Relaxed structures: InP0.9375Sb0.0625/InAs0.25P0.75 on InP(001)

Each layer is strained to the substrate's lattice, and an alloy is one quasirandom cell.

A superlattice of the two layers (As6In48P41Sb), relaxed in r2SCAN:
96
Lattice="8.3226 0 0 0 8.3226 0 0 0 35.8677" pbc="T T T"
In 4.162 -0.001 0.752
In 4.173 4.163 0.769
In 8.31 4.198 0.819
In 0 8.284 0.801
P 2.097 4.173 2.256
P 6.225 4.173 2.278
P 2.097 8.311 2.253
P 6.226 8.311 2.256
In 2.1 2.08 3.713
In 6.223 2.075 3.722
In 2.095 6.242 3.751
In 6.228 6.248 3.759
P 0.002 2.08 5.151
P 4.159 2.079 5.224
P 0.002 6.244 5.219
P 4.16 6.244 5.251
In 0.001 0.036 6.656
In 4.161 0.007 6.719
In 0.001 4.126 6.654
In 4.161 4.155 6.716
P 2.053 0.035 8.163
P 6.27 0.035 8.163
P 2.053 4.127 8.163
P 6.27 4.127 8.163
In 1.956 6.243 9.572
In 6.368 6.243 9.574
In 2.076 2.08 9.704
In 6.247 2.081 9.706
P 0.002 2.079 11.19
P 4.16 2.078 11.194
P 0.002 6.244 11.189
Sb 4.16 6.245 11.194
In 0.001 0.006 12.681
In 0.006 4.156 12.672
In 4.161 0.128 12.817
In 4.155 4.034 12.808
P 2.044 0.029 14.229
P 6.279 0.029 14.226
P 2.044 4.133 14.226
P 6.279 4.133 14.202
In 2.042 2.082 15.739
In 6.282 2.094 15.72
In 2.072 6.242 15.674
In 6.25 6.231 15.655
P 4.17 6.231 17.129
P 4.17 2.093 17.159
P 8.314 2.092 17.238
P 8.314 6.231 17.164
In 4.164 4.174 18.643
In 4.203 8.312 18.602
In 8.32 4.18 18.693
In 8.279 8.305 18.651
P 2.098 4.176 20.145
P 6.225 4.174 20.15
As 2.097 8.311 20.144
P 6.224 8.31 20.15
In 2.127 2.122 21.646
In 6.197 2.082 21.611
In 6.232 6.24 21.647
In 2.089 6.204 21.683
As 8.314 2.085 23.149
P 4.169 6.236 23.148
P 8.314 6.235 23.13
P 4.171 2.086 23.161
In 4.167 4.171 24.636
In 4.161 8.312 24.628
In 8.318 4.211 24.665
In 0 8.27 24.657
P 2.088 4.186 26.123
P 6.235 4.187 26.123
P 2.087 8.296 26.123
P 6.235 8.296 26.124
In 2.079 2.079 27.56
In 6.243 2.085 27.552
In 2.086 6.241 27.647
In 6.237 6.235 27.639
As 4.166 2.09 29.128
As 8.317 2.089 29.131
P 4.167 6.232 29.121
P 8.317 6.232 29.122
In 4.201 8.272 30.627
In 8.28 8.277 30.636
In 4.162 4.211 30.665
In 8.321 4.206 30.673
P 2.086 4.19 32.15
P 6.236 4.186 32.15
As 2.084 8.299 32.154
P 6.235 8.297 32.153
In 2.121 2.125 33.637
In 6.202 2.082 33.596
In 2.082 6.202 33.709
In 6.24 6.239 33.667
P 4.173 2.089 35.142
As 8.312 2.088 35.146
P 4.172 6.234 35.159
P 8.311 6.233 35.164
